Relaxed crystal structures

YCuSe2 (R3m), relaxed in r2SCAN:
{"group": "R3m", "cell": {"a": 4.052, "c": 20.148}, "sites": [["Cu", "3a", 0, 0, 0], ["Y", "3a", 0, 0, 0.1406], ["Se", "3a", 0, 0, 0.3814], ["Se", "3a", 0, 0, 0.882]]}

YAgSe2 (R3m), relaxed in r2SCAN:
{"group": "R3m", "cell": {"a": 4.138, "c": 21.604}, "sites": [["Ag", "3a", 0, 0, 0], ["Y", "3a", 0, 0, 0.146], ["Se", "3a", 0, 0, 0.3994], ["Se", "3a", 0, 0, 0.8812]]}

YCuS2 (R3m), relaxed in r2SCAN:
{"group": "R3m", "cell": {"a": 3.884, "c": 19.324}, "sites": [["Cu", "3a", 0, 0, 0], ["Y", "3a", 0, 0, 0.1441], ["S", "3a", 0, 0, 0.3852], ["S", "3a", 0, 0, 0.8842]]}
